Relaxed structures from a DFT study of the aqueous equilibrium [TaO(OH)3(H2O)2] + C10H16N2O8 ⇌ [Ta(C10H12N2O8)(OH)(H2O)] + 4 H2O; ligand, in any protonation state: ethylenediaminetetraacetate

They can include metastable forms and fragments. Learned potentials proposed many of the starting structures.

A dissolved species (10 C, 13 H, 2 N, 9 O and 1 Ta atoms, singlet), relaxed in B3LYP-D4 in a continuum of water:
35
pbc="F F F"
Ta -0.974 -1.113 -0.298
O -1.61 -0.754 -2.226
C -1.13 0.091 -3.108
O -1.498 0.125 -4.272
C -0.041 0.988 -2.559
N -0.18 1.068 -1.089
C -1.241 2.052 -0.731
C -2.102 1.582 0.42
O -2.058 0.272 0.616
O -2.811 2.32 1.072
C 1.117 1.433 -0.452
C 1.068 1.107 1.018
N 0.774 -0.346 1.205
C 1.982 -1.17 0.906
C 1.957 -1.744 -0.493
O 0.745 -1.779 -1.028
O 2.938 -2.183 -1.056
C 0.323 -0.606 2.591
C -0.451 -1.906 2.614
O -0.968 -2.225 1.45
O -0.613 -2.571 3.624
H -0.066 1.981 -3.03
H 0.919 0.512 -2.806
H -0.809 3.037 -0.505
H -1.928 2.184 -1.581
H 1.322 2.504 -0.601
H 1.917 0.876 -0.957
H 2.024 1.358 1.501
H 0.287 1.682 1.53
H 2.014 -2.038 1.581
H 2.904 -0.595 1.068
H -0.371 0.189 2.898
H 1.164 -0.626 3.297
O -2.242 -2.533 -0.66
H -2.362 -3.171 0.061

A dissolved species (10 C, 15 H, 2 N, 10 O and 1 Ta atoms, singlet), relaxed in B3LYP-D4 in a continuum of water:
38
pbc="F F F"
Ta -0.366 0.6 -1.073
O -1.493 2.167 -0.337
C -2.122 2.252 0.81
O -2.942 3.122 1.062
C -1.768 1.144 1.782
N -0.459 0.581 1.399
C 0.63 1.468 1.886
C 1.777 1.535 0.905
O 1.452 1.202 -0.319
O 2.895 1.913 1.218
C -0.288 -0.802 1.918
C 0.826 -1.495 1.173
N 0.589 -1.483 -0.306
C 1.868 -1.72 -1.018
C 1.835 -1.067 -2.382
O 0.89 -0.178 -2.526
O 2.647 -1.337 -3.257
C -0.406 -2.523 -0.68
C -1.812 -1.987 -0.511
O -1.873 -0.679 -0.581
O -2.79 -2.7 -0.365
H -1.77 1.514 2.818
H -2.542 0.37 1.69
H 0.984 1.156 2.878
H 0.254 2.497 1.98
H -1.241 -1.333 1.82
H -0.049 -0.774 2.992
H 0.923 -2.535 1.518
H 1.786 -1.003 1.366
H 2.09 -2.794 -1.1
H 2.686 -1.246 -0.46
H -0.295 -2.768 -1.747
H -0.257 -3.443 -0.098
O 0.351 2.464 -2.22
O -1.542 0.709 -2.639
H -0.339 3.131 -2.376
H 1.08 2.923 -1.768
H -1.208 1.12 -3.45

A dissolved species (10 C, 13 H, 2 N, 9 O and 1 Ta atoms, singlet), relaxed in B3LYP-D4 in a continuum of water:
35
pbc="F F F"
Ta -1.032 0.237 -1.075
O -1.379 1.685 0.235
C -0.519 2.46 0.88
O -0.866 3.302 1.683
C 0.919 2.242 0.467
N 1.129 0.925 -0.203
C 2.047 1.089 -1.353
C 1.268 1.65 -2.522
O -0.021 1.407 -2.454
O 1.791 2.236 -3.456
C 1.677 -0.075 0.762
C 0.587 -0.531 1.696
N -0.536 -1.116 0.908
C -1.768 -1.187 1.722
C -2.967 -1.218 0.798
O -2.727 -0.714 -0.391
O -4.061 -1.635 1.14
C -0.179 -2.471 0.404
C 0.341 -2.438 -1.017
O -0.011 -1.348 -1.684
O 0.973 -3.342 -1.522
H 1.586 2.355 1.333
H 1.154 3.056 -0.234
H 2.421 0.101 -1.659
H 2.909 1.723 -1.101
H 2.091 -0.913 0.188
H 2.508 0.371 1.328
H 0.193 0.305 2.287
H 0.977 -1.277 2.405
H -1.765 -2.052 2.401
H -1.854 -0.273 2.328
H 0.547 -2.963 1.065
H -1.078 -3.105 0.374
O -2.331 0.492 -2.49
H -2.024 1.022 -3.244

A dissolved species with 12 outer waters (10 C, 37 H, 2 N, 21 O and 1 Ta atoms, singlet), relaxed in B3LYP-D4 in a continuum of water:
71
pbc="F F F"
Ta 0.199 -0.795 -0.526
O -0.311 -0.298 -2.471
C 0.114 0.699 -3.199
O -0.068 0.767 -4.409
C 0.902 1.732 -2.427
N 0.573 1.605 -0.992
C -0.717 2.289 -0.701
C -1.585 1.5 0.25
O -1.301 0.218 0.315
O -2.506 1.997 0.879
C 1.666 2.158 -0.146
C 1.506 1.662 1.266
N 1.528 0.17 1.295
C 2.915 -0.338 1.1
C 3.192 -0.67 -0.349
O 2.1 -0.958 -1.037
O 4.303 -0.722 -0.837
C 0.981 -0.324 2.578
C 0.436 -1.719 2.383
O 0.172 -2.018 1.141
O 0.218 -2.484 3.316
H 0.715 2.746 -2.808
H 1.966 1.497 -2.577
H -0.553 3.303 -0.312
H -1.307 2.386 -1.626
H 1.643 3.258 -0.169
H 2.626 1.848 -0.578
H 2.304 2.061 1.909
H 0.554 1.996 1.695
H 3.045 -1.283 1.649
H 3.658 0.375 1.483
H 0.131 0.308 2.875
H 1.728 -0.292 3.384
O -0.516 -2.415 -1.224
H -0.521 -3.307 -0.733
O -1.307 -4.684 2.465
H -0.747 -3.952 2.811
H -1.052 -5.464 2.981
O 0.135 2.846 4.299
H 0.872 2.234 4.151
H 0.22 3.529 3.586
O -2.06 -3.08 -3.364
H -2.884 -2.571 -3.333
H -1.52 -2.741 -2.606
O 3.874 -0.708 -3.766
H 3.183 -1.397 -3.901
H 4.063 -0.739 -2.811
O -2.444 4.732 1.639
H -2.895 4.63 2.511
H -2.501 3.838 1.245
O -3.543 4.164 4.132
H -4.507 4.071 4.151
H -3.193 3.239 4.089
O 0.189 4.789 2.365
H -0.755 4.799 2.058
H 0.704 4.545 1.581
O -2.322 1.713 3.802
H -1.407 2.055 3.956
H -2.404 1.65 2.833
O -0.394 -1.923 -5.314
H -0.384 -0.973 -5.071
H -1.038 -2.33 -4.692
O -2.462 -5.558 -2.112
H -2.409 -4.71 -2.613
H -3.385 -5.624 -1.826
O -0.602 -4.789 -0.202
H -0.91 -4.808 0.735
H -1.326 -5.161 -0.758
O 1.966 -2.708 -4.139
H 1.127 -2.443 -4.596
H 2.33 -3.423 -4.681

A dissolved species with 12 outer waters (10 C, 37 H, 2 N, 21 O and 1 Ta atoms, singlet), relaxed in B3LYP-D4 in a continuum of water:
71
pbc="F F F"
Ta 0.111 1.01 0.205
O -0.716 1.374 -1.662
C -0.184 1.95 -2.702
O -0.684 1.904 -3.822
C 1.137 2.626 -2.423
N 1.255 2.87 -0.97
C 0.51 4.104 -0.596
C -0.255 3.958 0.702
O -0.481 2.699 1.052
O -0.673 4.901 1.341
C 2.687 2.971 -0.572
C 2.813 2.791 0.917
N 2.248 1.468 1.318
C 3.175 0.362 0.933
C 2.741 -0.338 -0.334
O 1.487 -0.106 -0.671
O 3.455 -1.094 -0.966
C 2.007 1.44 2.776
C 0.955 0.401 3.084
O 0.167 0.122 2.083
O 0.842 -0.097 4.199
H 1.247 3.549 -3.009
H 1.922 1.924 -2.739
H 1.181 4.973 -0.541
H -0.248 4.327 -1.361
H 3.096 3.947 -0.876
H 3.248 2.201 -1.115
H 3.867 2.854 1.225
H 2.27 3.573 1.462
H 3.176 -0.412 1.713
H 4.207 0.726 0.831
H 1.594 2.41 3.092
H 2.93 1.256 3.343
O -1.421 -0.124 0.146
H -1.778 -0.769 0.84
O -4.43 -2.401 -0.282
H -3.88 -3.064 -0.763
H -4.272 -1.557 -0.768
O -2.323 -0.35 -3.875
H -2.603 -0.597 -4.769
H -1.801 0.48 -3.968
O -0.728 -3.635 2.647
H -1.427 -3.109 2.194
H -0.697 -3.223 3.537
O -0.909 -2.044 4.955
H -0.705 -2.267 5.875
H -0.273 -1.33 4.701
O 1.487 -2.859 1.205
H 1.952 -3.67 0.954
H 0.716 -3.169 1.74
O 1.668 -2.304 -2.951
H 0.76 -2.186 -2.585
H 2.27 -1.969 -2.259
O -3.737 0.028 -1.463
H -3.391 -0.108 -2.37
H -2.923 0.097 -0.92
O -0.966 -1.987 -2.094
H -1.418 -1.463 -2.796
H -1.049 -1.425 -1.298
O -3.361 -1.102 4.156
H -3.383 -0.143 4.293
H -2.507 -1.4 4.554
O -2.584 -1.867 1.651
H -2.97 -1.539 2.5
H -3.334 -2.091 1.042
O -2.626 -4.106 -1.535
H -1.996 -3.384 -1.785
H -2.901 -4.502 -2.375
O 1.857 -0.26 -4.81
H 2.786 -0.242 -5.082
H 1.804 -1.003 -4.161

A dissolved species with 12 outer waters (10 C, 39 H, 2 N, 22 O and 1 Ta atoms, singlet), relaxed in B3LYP-D4 in a continuum of water:
74
pbc="F F F"
Ta 0.069 0.027 0.508
O -0.668 1.708 1.454
C -1.32 1.775 2.577
O -1.995 2.75 2.897
C -1.219 0.532 3.432
N -0.114 -0.316 2.934
C 1.179 0.133 3.519
C 2.319 -0.073 2.547
O 1.945 -0.198 1.307
O 3.497 -0.077 2.884
C -0.372 -1.751 3.244
C 0.476 -2.644 2.372
N 0.262 -2.352 0.92
C 1.396 -2.887 0.13
C 1.592 -2.057 -1.115
O 1.012 -0.895 -1.085
O 2.267 -2.448 -2.065
C -1.016 -2.95 0.444
C -2.164 -2 0.687
O -1.795 -0.753 0.802
O -3.334 -2.356 0.728
H -1.092 0.792 4.493
H -2.171 -0.006 3.326
H 1.381 -0.371 4.475
H 1.138 1.215 3.714
H -1.44 -1.948 3.101
H -0.149 -1.951 4.303
H 0.238 -3.699 2.572
H 1.541 -2.51 2.592
H 1.251 -3.947 -0.121
H 2.321 -2.801 0.715
H -0.966 -3.1 -0.646
H -1.199 -3.926 0.915
O 1.258 1.714 -0.182
O -1.016 0.686 -1.049
H 0.775 2.538 -0.493
H 2.052 1.542 -0.777
H -0.536 1.212 -1.706
O -2.456 4.068 0.451
H -2.872 4.938 0.548
H -2.314 3.733 1.366
O -0.11 0.219 -4.569
H -0.81 -0.214 -4.022
H -0.341 1.16 -4.566
O -4.438 0.404 -2.995
H -4.192 1.016 -2.263
H -4.532 0.972 -3.775
O 3.343 1.219 -1.683
H 3.799 2.012 -2.003
H 3.056 0.719 -2.499
O 4.972 0.084 0.343
H 4.349 0.413 -0.342
H 4.446 0.01 1.164
O -0.9 -3.504 -3.139
H -1.319 -2.616 -3.062
H 0.05 -3.324 -3.179
O 2.527 -0.254 -3.789
H 1.596 -0.053 -4.047
H 2.456 -1.091 -3.278
O -2.01 -0.982 -2.928
H -1.665 -0.49 -2.145
H -2.907 -0.6 -3.064
O -3.487 1.75 -0.762
H -3.313 2.642 -0.393
H -2.587 1.344 -0.828
O -5.003 0.002 0.817
H -4.469 0.641 0.293
H -4.465 -0.814 0.816
O -0.043 3.895 -0.921
H -0.907 3.972 -0.448
H -0.271 3.885 -1.863
O 6.855 2.066 0.699
H 6.394 2.804 1.124
H 6.162 1.369 0.589

A dissolved species with 12 outer waters (10 C, 39 H, 2 N, 22 O and 1 Ta atoms, singlet), relaxed in B3LYP-D4 in a continuum of water:
74
pbc="F F F"
Ta 0.025 -0.177 0.505
O -1.218 1.245 1.343
C -1.88 1.195 2.458
O -2.78 1.986 2.735
C -1.492 0.057 3.375
N -0.19 -0.502 2.952
C 0.92 0.261 3.579
C 2.125 0.316 2.669
O 1.87 0.067 1.422
O 3.247 0.619 3.07
C -0.101 -1.951 3.284
C 0.971 -2.627 2.463
N 0.766 -2.425 0.992
C 2.038 -2.703 0.276
C 2.172 -1.81 -0.935
O 1.353 -0.811 -0.966
O 3.021 -2.011 -1.804
C -0.313 -3.315 0.484
C -1.668 -2.676 0.694
O -1.624 -1.379 0.808
O -2.713 -3.316 0.707
H -1.478 0.386 4.424
H -2.272 -0.71 3.273
H 1.187 -0.153 4.562
H 0.609 1.305 3.728
H -1.083 -2.406 3.115
H 0.129 -2.078 4.353
H 0.981 -3.705 2.682
H 1.962 -2.238 2.722
H 2.119 -3.762 -0.005
H 2.885 -2.465 0.933
H -0.199 -3.435 -0.604
H -0.262 -4.31 0.948
O 0.775 1.76 -0.097
O -0.999 0.061 -1.156
H 0.116 2.429 -0.486
H 1.676 1.836 -0.572
H -0.529 0.406 -1.961
O -1.336 -1.043 -4.888
H -0.854 -1.719 -5.388
H -1.679 -1.511 -4.083
O 4.824 1.206 0.776
H 5.321 0.406 0.549
H 4.31 0.962 1.579
O -4.514 -1.81 -1.039
H -4.057 -2.247 -0.295
H -4.292 -0.854 -0.953
O 2.878 0.284 -3.368
H 2.993 -0.591 -2.925
H 3.476 0.284 -4.131
O -3.63 0.819 -1.185
H -2.674 0.581 -1.172
H -3.68 1.643 -0.656
O 0.138 0.803 -3.502
H 1.105 0.624 -3.529
H -0.295 0.128 -4.081
O -1.081 3.215 -3.661
H -0.556 3.853 -4.166
H -0.57 2.367 -3.695
O 3.075 2.024 -1.215
H 3.117 1.42 -1.992
H 3.726 1.684 -0.555
O 1.484 3.527 2.057
H 2.354 3.24 2.37
H 1.244 2.871 1.372
O -3.369 3.206 0.296
H -3.215 2.891 1.217
H -4.021 3.92 0.362
O -2.073 -2.124 -2.502
H -1.64 -1.419 -1.97
H -2.994 -2.119 -2.164
O -0.879 3.563 -0.956
H -1.767 3.463 -0.545
H -1.014 3.488 -1.933
